Relaxed crystal structures

Si2CS2 (I-4m2), relaxed in HSE06+D3:
{"group": "I-4m2", "cell": {"a": 3.204, "c": 15.296}, "sites": [["C", "2a", 0, 0, 0], ["Si", "4f", 0, 0.5, 0.069], ["S", "4e", 0, 0, 0.3416]]}

MoP2S2 (P3m1), relaxed in HSE06+D3:
{"group": "P3m1", "cell": {"a": 3.16, "c": 10.204}, "sites": [["Mo", "1a", 0, 0, 0], ["S", "1b", "1/3", "2/3", 0.1507], ["S", "1b", "1/3", "2/3", 0.8496], ["P", "1a", 0, 0, 0.4345], ["P", "1c", "2/3", "1/3", 0.5555]]}

Hf2CS2 (R-3m), relaxed in HSE06+D3:
{"group": "R-3m", "cell": {"a": 3.402, "c": 24.98}, "sites": [["C", "3a", 0, 0, 0], ["Hf", "6c", 0, 0, 0.3859], ["S", "6c", 0, 0, 0.2196]]}

Ta2CS2 (P3m1), relaxed in HSE06+D3:
{"group": "P3m1", "cell": {"a": 3.212, "c": 8.306}, "sites": [["C", "1a", 0, 0, 0], ["Ta", "1b", "1/3", "2/3", 0.1501], ["Ta", "1c", "2/3", "1/3", 0.8631], ["S", "1a", 0, 0, 0.3439], ["S", "1b", "1/3", "2/3", 0.669]]}

Nb2CS2 (P3m1), relaxed in HSE06+D3:
{"group": "P3m1", "cell": {"a": 3.211, "c": 8.269}, "sites": [["C", "1a", 0, 0, 0], ["Nb", "1b", "1/3", "2/3", 0.1487], ["Nb", "1c", "2/3", "1/3", 0.8606], ["S", "1a", 0, 0, 0.3437], ["S", "1b", "1/3", "2/3", 0.6657]]}

Al2SeS2 (P3m1), relaxed in HSE06+D3:
{"group": "P3m1", "cell": {"a": 3.594, "c": 8.843}, "sites": [["S", "1a", 0, 0, 0], ["Al", "1a", 0, 0, 0.2473], ["S", "1b", "1/3", "2/3", 0.3537], ["Al", "1b", "1/3", "2/3", 0.8389], ["Se", "1c", "2/3", "1/3", 0.695]]}

Al2SeS2 (R3m), relaxed in HSE06+D3:
{"group": "R3m", "cell": {"a": 3.597, "c": 26.41}, "sites": [["S", "3a", 0, 0, 0], ["Al", "3a", 0, 0, 0.0829], ["S", "3a", 0, 0, 0.7848], ["Al", "3a", 0, 0, 0.6128], ["Se", "3a", 0, 0, 0.2313]]}

Ga2SeS2 (R3m), relaxed in HSE06+D3:
{"group": "R3m", "cell": {"a": 3.64, "c": 26.783}, "sites": [["S", "3a", 0, 0, 0], ["Ga", "3a", 0, 0, 0.0823], ["S", "3a", 0, 0, 0.7853], ["Ga", "3a", 0, 0, 0.6119], ["Se", "3a", 0, 0, 0.231]]}

Sc2SeS2 (R-3m), relaxed in HSE06+D3:
{"group": "R-3m", "cell": {"a": 3.735, "c": 26.4}, "sites": [["Se", "3a", 0, 0, 0], ["Sc", "6c", 0, 0, 0.401], ["S", "6c", 0, 0, 0.2211]]}

Al2SeS2 (P3m1), relaxed in r2SCAN+rVV10:
{"group": "P3m1", "cell": {"a": 3.631, "c": 9.065}, "sites": [["S", "1a", 0, 0, 0], ["Al", "1a", 0, 0, 0.2426], ["S", "1b", "1/3", "2/3", 0.3465], ["Al", "1b", "1/3", "2/3", 0.8397], ["Se", "1c", "2/3", "1/3", 0.6994]]}
